Relaxed structures: Pnma Ru2Si(001) on R-3 CaSnO3(01-12)

3 cells of Ru2Si(001) on 2 of CaSnO3(01-12), with [100] along [2-1-10]; the film is strained by +4.6% and −0.2% in the plane and −2.0% along its normal. The learned potential PET-MAD placed the film on the substrate, for up to three pairs of terminations. DFT then relaxed up to 6 Å on each side of the interface, with the rest of the substrate held and the rest of the film rigid, and the same atoms of each slab alone.

The interface (20 Ca, 60 O, 48 Ru, 24 Si and 20 Sn atoms), relaxed in r2SCAN+rVV10:
172
Lattice="5.5036 0 0 0 11.9917 0 0 0 48" pbc="T T F"
O 0.618 4.533 7.249
O 0.618 10.529 7.249
O 1.688 1.416 7.524
Ca 2.605 3.558 7.529
O 1.688 7.412 7.524
Ca 2.605 9.554 7.529
Sn 0.044 0.306 7.899
Sn 0.044 6.302 7.899
O 4.342 1.908 8.324
O 4.342 7.904 8.324
O 3.803 5.287 8.582
O 3.803 11.283 8.582
Sn 2.728 0.902 9.281
Sn 2.728 6.898 9.281
Ca 5.462 3.626 9.396
Ca 5.462 9.621 9.396
O 0.954 5.937 9.711
O 0.954 11.932 9.711
O 2.104 2.862 9.832
O 2.104 8.858 9.832
O 3.431 0.979 11.219
O 3.431 6.974 11.219
O 4.548 3.858 11.499
O 4.548 9.854 11.499
Ca 5.483 0.103 11.702
Ca 5.483 6.099 11.702
Sn 2.749 2.901 11.78
Sn 2.749 8.897 11.78
O 1.628 4.468 12.477
O 1.628 10.464 12.477
O 1.124 1.834 12.652
O 1.124 7.83 12.652
Sn 0 3.411 13.339
Sn 0 9.407 13.339
Ca 2.752 0.2 13.472
Ca 2.752 6.196 13.472
O 3.713 2.445 13.63
O 3.713 8.441 13.63
O 4.838 5.351 13.889
O 4.838 11.347 13.889
O 0.666 3.477 15.281
O 0.666 9.473 15.281
O 1.79 0.387 15.54
O 1.79 6.383 15.54
Ca 2.752 2.633 15.699
Ca 2.752 8.628 15.699
Sn 0 5.417 15.832
Sn 0 11.413 15.832
O 4.379 0.999 16.519
O 4.379 6.994 16.519
O 3.876 4.36 16.694
O 3.876 10.355 16.694
Sn 2.752 5.937 17.381
Sn 2.752 11.932 17.381
Ca 0 2.726 17.514
Ca 0 8.721 17.514
O 0.962 4.971 17.672
O 0.962 10.967 17.672
O 2.086 1.881 17.931
O 2.086 7.877 17.931
O 3.418 0.007 19.323
O 3.418 6.003 19.323
O 4.542 2.913 19.582
O 4.542 8.909 19.582
Ca 0 5.158 19.741
Ca 0 11.154 19.741
Sn 2.752 1.947 19.874
Sn 2.752 7.943 19.874
O 1.628 3.524 20.561
O 1.628 9.52 20.561
O 1.124 0.89 20.736
O 1.124 6.886 20.736
Sn 5.493 2.476 21.393
Sn 5.499 8.468 21.417
Ca 2.76 5.221 21.584
Ca 2.709 11.254 21.633
O 3.712 1.491 21.681
O 3.722 7.486 21.688
O 4.817 10.395 21.924
O 4.865 4.442 21.956
O 0.664 2.535 23.273
O 0.614 8.563 23.425
Ca 2.693 7.648 23.648
Ca 2.718 1.766 23.692
O 1.818 5.516 23.716
O 1.645 11.397 23.769
Sn 0.039 4.526 23.914
Sn 5.355 10.471 23.894
O 4.258 0.082 24.436
O 3.926 3.401 24.642
O 4.344 6.09 24.555
O 3.702 9.415 24.597
Ca 5.492 1.746 25.37
O 1.041 3.823 25.589
Sn 2.819 4.823 25.578
Ca 5.219 7.909 25.624
Sn 2.723 11.121 25.56
O 2.142 1.161 25.847
O 0.504 10.143 26.039
O 1.012 6.456 26.772
Ru 2.426 2.118 27.552
Ru 2.884 6.316 27.789
Si 0.355 10.251 27.75
Si 5.469 5.891 27.944
Ru 3.116 10.2 27.966
Si 0.131 2.246 28.187
Ru 3.955 3.996 28.546
Ru 3.976 0.378 28.619
Ru 4.199 8.217 28.65
Ru 1.142 0.161 29.136
Ru 1.197 8.241 29.132
Ru 1.22 4.204 29.206
Si 2.48 2.192 30.008
Si 2.393 6.232 30.105
Ru 4.907 6.175 30.209
Si 2.336 10.184 30.159
Ru 4.927 10.223 30.229
Ru 4.953 2.226 30.372
Ru 3.176 0.218 31.146
Ru 3.205 4.2 31.155
Ru 3.196 8.204 31.209
Si 0.139 0.177 31.441
Si 0.161 4.252 31.448
Si 0.118 8.213 31.393
Ru 1.392 2.207 32.235
Ru 1.353 6.231 32.246
Ru 1.342 10.193 32.282
Ru 4.125 2.208 32.857
Ru 4.125 6.205 32.857
Ru 4.125 10.202 32.857
Si 2.872 0.23 33.632
Si 2.872 4.227 33.632
Si 2.872 8.224 33.632
Ru 0.424 0.212 33.866
Ru 0.424 4.209 33.866
Ru 0.424 8.207 33.866
Ru 2.163 2.235 34.832
Ru 2.163 6.233 34.832
Ru 2.163 10.23 34.832
Si 5.22 2.216 35.065
Si 5.22 6.214 35.065
Si 5.22 10.211 35.065
Ru 3.968 0.241 35.842
Ru 3.968 4.238 35.842
Ru 3.968 8.236 35.842
Ru 1.223 0.236 36.436
Ru 1.223 4.233 36.436
Ru 1.223 8.231 36.436
Si 2.456 2.235 37.26
Si 2.456 6.232 37.26
Si 2.456 10.229 37.26
Ru 4.92 2.237 37.526
Ru 4.92 6.234 37.526
Ru 4.92 10.231 37.526
Ru 3.161 0.239 38.418
Ru 3.161 4.236 38.418
Ru 3.161 8.233 38.418
Si 0.164 0.238 38.569
Si 0.164 4.235 38.569
Si 0.164 8.232 38.569
Ru 1.432 2.236 39.534
Ru 1.432 6.233 39.534
Ru 1.432 10.23 39.534
Ru 4.1 2.239 40.079
Ru 4.1 6.236 40.079
Ru 4.1 10.233 40.079
Si 2.311 0.238 40.671
Si 2.311 4.235 40.671
Si 2.311 8.232 40.671
Ru 5.324 0.243 40.819
Ru 5.324 4.24 40.819
Ru 5.324 8.237 40.819

The strained slab of Pnma Ru2Si(001) alone (48 Ru and 24 Si atoms), relaxed in r2SCAN+rVV10:
72
Lattice="5.5036 0 0 0 11.9917 0 0 0 26.88" pbc="T T F"
Ru 2.767 2.31 6.935
Ru 2.767 6.307 6.935
Ru 2.767 10.304 6.935
Si 0.241 2.31 7.117
Si 0.241 6.307 7.117
Si 0.241 10.304 7.117
Ru 4.063 0.311 7.724
Ru 4.063 4.308 7.724
Ru 4.063 8.306 7.724
Ru 1.164 0.311 8.238
Ru 1.164 4.308 8.238
Ru 1.164 8.305 8.238
Si 2.416 2.309 9.194
Si 2.416 6.306 9.194
Si 2.416 10.303 9.194
Ru 4.915 2.31 9.352
Ru 4.915 6.308 9.352
Ru 4.915 10.305 9.352
Ru 3.182 0.31 10.238
Ru 3.182 4.307 10.238
Ru 3.182 8.304 10.238
Si 0.125 0.313 10.521
Si 0.125 4.31 10.521
Si 0.125 8.307 10.521
Ru 1.347 2.31 11.336
Ru 1.347 6.308 11.336
Ru 1.347 10.305 11.336
Ru 4.106 2.307 11.947
Ru 4.106 6.304 11.947
Ru 4.106 10.301 11.947
Si 2.852 0.329 12.723
Si 2.852 4.326 12.723
Si 2.852 8.323 12.723
Ru 0.405 0.311 12.957
Ru 0.405 4.308 12.957
Ru 0.405 8.305 12.957
Ru 2.144 2.334 13.923
Ru 2.144 6.331 13.923
Ru 2.144 10.328 13.923
Si 5.201 2.315 14.156
Si 5.201 6.312 14.156
Si 5.201 10.309 14.156
Ru 3.948 0.34 14.933
Ru 3.948 4.337 14.933
Ru 3.948 8.334 14.933
Ru 1.203 0.335 15.527
Ru 1.203 4.332 15.527
Ru 1.203 8.329 15.527
Si 2.436 2.334 16.351
Si 2.436 6.331 16.351
Si 2.436 10.328 16.351
Ru 4.901 2.335 16.617
Ru 4.901 6.333 16.617
Ru 4.901 10.33 16.617
Ru 3.141 0.337 17.509
Ru 3.141 4.334 17.509
Ru 3.141 8.332 17.509
Si 0.145 0.336 17.66
Si 0.145 4.334 17.66
Si 0.145 8.331 17.66
Ru 1.412 2.335 18.625
Ru 1.412 6.332 18.625
Ru 1.412 10.329 18.625
Ru 4.081 2.337 19.17
Ru 4.081 6.335 19.17
Ru 4.081 10.332 19.17
Si 2.292 0.337 19.762
Si 2.292 4.334 19.762
Si 2.292 8.331 19.762
Ru 5.305 0.341 19.91
Ru 5.305 4.338 19.91
Ru 5.305 8.335 19.91
